Relaxed structures: F-43m AlP(111)B on P63mc ZnS(0001)A

4 cells of AlP(111)B on 4 of ZnS(0001)A, with [1-10] along [11-20]; the film is strained by −1.8% and −1.8% in the plane and +0.9% along its normal. The learned potential PET-MAD placed the film on the substrate, for up to three pairs of terminations. DFT then relaxed up to 6 Å on each side of the interface, with the rest of the substrate held and the rest of the film rigid, and the same atoms of each slab alone.

The interface (28 Al, 28 P, 32 S and 32 Zn atoms), relaxed in r2SCAN+rVV10:
120
Lattice="7.5918 0 0 -3.7959 6.5747 0 0 0 60.48" pbc="T T F"
S 3.794 2.159 6.883
S -1.864 5.505 6.886
S 1.863 5.505 6.886
Zn 3.795 0.009 7.763
Zn 2.279 3.515 7.819
Zn 5.309 3.516 7.817
Zn 3.794 6.139 7.818
S -0.002 0.02 10.082
S 3.795 0.003 10.109
S -1.886 3.282 10.082
S 1.881 3.282 10.081
Zn 1.915 1.089 10.867
Zn 5.675 1.089 10.866
Zn -0.002 4.406 10.866
Zn 3.793 4.387 10.878
S 1.898 1.096 13.199
S 5.694 1.096 13.199
S 0 4.383 13.199
S 3.796 4.383 13.199
Zn 0 0 13.978
Zn 3.796 0 13.978
Zn -1.898 3.287 13.978
Zn 1.898 3.287 13.978
S 0 0 16.301
S 3.796 0 16.301
S -1.898 3.287 16.301
S 1.898 3.287 16.301
Zn 0 2.192 17.081
Zn 3.796 2.192 17.081
Zn -1.898 5.479 17.081
Zn 1.898 5.479 17.081
S 0 2.192 19.411
S 3.796 2.192 19.411
S -1.898 5.479 19.411
S 1.898 5.479 19.411
Zn 0 0 20.191
Zn 3.796 0 20.191
Zn -1.898 3.287 20.191
Zn 1.898 3.287 20.191
S 0 0 22.514
S 3.796 0 22.514
S -1.898 3.287 22.514
S 1.898 3.287 22.514
Zn 1.898 1.096 23.293
Zn 5.694 1.096 23.293
Zn 0 4.383 23.293
Zn 3.796 4.383 23.293
S 1.9 1.092 25.619
S 5.7 1.092 25.619
S 0.004 4.376 25.619
S 3.8 4.378 25.627
Zn -1.893 3.281 26.397
Zn 1.9 3.281 26.397
Zn -3.792 6.572 26.398
Zn 0.004 6.57 26.387
S 1.912 3.28 28.725
S 5.696 3.28 28.725
S 0.008 6.564 28.698
S 3.804 6.557 28.726
Zn 0.008 2.18 29.41
Zn 3.804 2.161 29.536
Zn -1.873 5.477 29.536
Zn 1.89 5.477 29.536
S 0.013 2.175 31.917
P 3.809 2.19 31.876
P -1.898 5.455 31.876
P 1.923 5.455 31.876
Al 1.957 1.052 32.716
Al 5.661 1.052 32.716
Al 0.013 4.419 32.716
Al 3.809 4.366 32.719
P 1.904 1.081 35.077
P 5.72 1.082 35.076
P 0.016 4.351 35.076
P 3.812 4.363 35.087
Al -1.887 3.27 35.908
Al 1.92 3.27 35.907
Al -3.78 6.548 35.907
Al 0.017 6.554 35.892
P -1.88 3.266 38.27
P 1.916 3.266 38.27
P -3.778 6.554 38.27
P 0.018 6.554 38.27
Al 0.018 2.171 39.089
Al 3.813 2.171 39.089
Al -1.88 5.458 39.089
Al 1.915 5.458 39.089
P 0.018 2.171 41.454
P 3.814 2.171 41.454
P -1.88 5.458 41.454
P 1.916 5.458 41.454
Al 1.915 1.075 42.273
Al 5.711 1.075 42.273
Al 0.018 4.362 42.273
Al 3.813 4.362 42.273
P 1.916 1.075 44.637
P 5.712 1.075 44.637
P 0.018 4.362 44.637
P 3.814 4.362 44.637
Al -1.881 3.266 45.457
Al 1.915 3.266 45.457
Al -3.778 6.554 45.457
Al 0.017 6.554 45.457
P -1.88 3.266 47.821
P 1.916 3.266 47.821
P -3.778 6.554 47.821
P 0.018 6.554 47.821
Al 1.915 5.458 48.289
Al -0.005 2.183 48.739
Al 3.837 2.184 48.738
Al -1.88 5.432 48.739
P 1.913 5.456 50.476
P -0.062 2.216 51.234
P 3.892 2.213 51.233
P -1.88 5.369 51.235
Al 1.914 1.077 51.387
Al 5.712 0.671 51.934
Al 0.362 4.559 51.934
Al 3.469 4.559 51.928
P 1.919 5.451 53.629

The strained slab of F-43m AlP(111)B alone (28 Al and 28 P atoms), relaxed in r2SCAN+rVV10:
56
Lattice="7.5918 0 0 -3.7959 6.5747 0 0 0 35.84" pbc="T T F"
P -1.887 3.341 6.976
P -3.73 6.531 6.976
P -0.044 6.533 6.976
Al -0.393 1.947 7.995
Al 4.212 1.948 7.995
Al -1.887 5.469 7.996
Al 1.909 5.933 7.995
P 0.044 2.196 10.304
P 3.779 2.197 10.305
P 1.911 5.43 10.304
P -1.885 5.466 10.353
Al 1.912 1.065 11.146
Al 5.708 1.082 11.124
Al -0.002 4.379 11.147
Al 3.825 4.379 11.146
P 1.915 1.078 13.509
P 5.711 1.078 13.509
P 0.017 4.366 13.509
P 3.813 4.366 13.509
Al -1.881 3.27 14.328
Al 1.915 3.27 14.328
Al -3.779 6.557 14.328
Al 0.017 6.557 14.328
P -1.881 3.27 16.693
P 1.915 3.27 16.693
P -3.779 6.557 16.693
P 0.017 6.557 16.693
Al 0.017 2.174 17.512
Al 3.813 2.174 17.512
Al -1.881 5.461 17.512
Al 1.915 5.461 17.512
P 0.017 2.174 19.876
P 3.813 2.174 19.876
P -1.881 5.461 19.876
P 1.915 5.461 19.876
Al 1.915 1.078 20.695
Al 5.711 1.078 20.695
Al 0.017 4.366 20.695
Al 3.813 4.366 20.695
P 1.915 1.078 23.06
P 5.711 1.078 23.06
P 0.017 4.366 23.06
P 3.813 4.366 23.06
Al -3.779 6.557 23.528
Al -1.857 3.283 23.977
Al 1.893 3.282 23.978
Al 0.018 6.531 23.978
P -3.781 6.555 25.715
P -1.802 3.312 26.472
P 1.836 3.315 26.473
P 0.017 6.469 26.474
Al 3.811 2.176 26.626
Al 0.018 1.77 27.172
Al -2.226 5.658 27.167
Al 2.259 5.659 27.173
P -3.775 6.55 28.868

The interface (28 Al, 28 P, 32 S and 32 Zn atoms), relaxed in r2SCAN+rVV10:
120
Lattice="7.5918 0 0 -3.7959 6.5747 0 0 0 60.48" pbc="T T F"
S -1.9 3.336 6.878
S -3.764 6.56 6.877
S -0.039 6.561 6.879
Zn -0.384 1.977 7.807
Zn 4.178 1.977 7.808
Zn -1.901 5.486 7.765
Zn 1.894 5.923 7.809
S 0.001 2.197 10.079
S 3.793 2.196 10.079
S -1.899 5.483 10.12
S 1.897 5.48 10.08
Zn -1.899 3.304 10.871
Zn 1.897 3.291 10.857
Zn -3.784 6.572 10.872
Zn -0.013 6.571 10.872
S 0 0 13.195
S 3.796 0 13.195
S -1.898 3.287 13.195
S 1.898 3.287 13.195
Zn 1.898 1.096 13.974
Zn 5.694 1.096 13.974
Zn 0 4.383 13.974
Zn 3.796 4.383 13.974
S 1.898 1.096 16.305
S 5.694 1.096 16.305
S 0 4.383 16.305
S 3.796 4.383 16.305
Zn 0 0 17.084
Zn 3.796 0 17.084
Zn -1.898 3.287 17.084
Zn 1.898 3.287 17.084
S 0 0 19.408
S 3.796 0 19.408
S -1.898 3.287 19.408
S 1.898 3.287 19.408
Zn 0 2.192 20.187
Zn 3.796 2.192 20.187
Zn -1.898 5.479 20.187
Zn 1.898 5.479 20.187
S 0 2.192 22.517
S 3.796 2.192 22.517
S -1.898 5.479 22.517
S 1.898 5.479 22.517
Zn 0 0 23.297
Zn 3.796 0 23.297
Zn -1.898 3.287 23.297
Zn 1.898 3.287 23.297
S -1.897 3.289 25.619
S 1.899 3.286 25.62
S -3.792 6.572 25.619
S -0.001 6.572 25.619
Zn 1.899 1.095 26.399
Zn 5.695 1.095 26.388
Zn 0.001 4.382 26.399
Zn 3.797 4.382 26.399
S 1.901 1.086 28.731
S 5.697 1.093 28.704
S -0.004 4.385 28.731
S 3.806 4.385 28.731
Zn 1.901 3.285 29.416
Zn 3.815 0.007 29.545
Zn 7.578 0.007 29.544
Zn 5.697 3.266 29.544
P -1.892 3.297 31.884
S 1.904 3.282 31.922
P -3.777 6.562 31.883
P -0.007 6.562 31.884
Al -0.039 2.159 32.722
Al 3.848 2.16 32.723
Al -1.892 5.473 32.726
Al 1.904 5.526 32.722
P 0.019 2.189 35.083
P 3.795 2.189 35.083
P -1.889 5.471 35.094
P 1.907 5.459 35.083
Al 1.907 1.081 35.914
Al 5.703 1.087 35.898
Al 0.003 4.378 35.914
Al 3.81 4.378 35.914
P 1.908 1.087 38.276
P 5.704 1.087 38.276
P 0.01 4.374 38.276
P 3.806 4.374 38.276
Al -1.888 3.279 39.096
Al 1.908 3.279 39.096
Al -3.786 6.566 39.096
Al 0.01 6.566 39.096
P -1.888 3.279 41.46
P 1.908 3.279 41.46
P -3.786 6.566 41.46
P 0.01 6.566 41.46
Al 0.01 2.183 42.279
Al 3.805 2.183 42.279
Al -1.888 5.47 42.279
Al 1.908 5.47 42.279
P 0.01 2.183 44.644
P 3.806 2.183 44.644
P -1.888 5.47 44.644
P 1.908 5.47 44.644
Al 1.908 1.087 45.463
Al 5.703 1.087 45.463
Al 0.01 4.374 45.463
Al 3.805 4.374 45.463
P 1.908 1.087 47.828
P 5.704 1.087 47.828
P 0.01 4.374 47.828
P 3.806 4.374 47.828
Al -3.787 6.566 48.295
Al -1.865 3.292 48.745
Al 1.885 3.291 48.746
Al 0.01 6.54 48.745
P -3.788 6.564 50.482
P -1.809 3.321 51.24
P 1.828 3.324 51.241
P 0.01 6.477 51.241
Al 3.804 2.185 51.394
Al 0.01 1.779 51.94
Al -2.233 5.667 51.934
Al 2.252 5.667 51.94
P -3.783 6.559 53.636
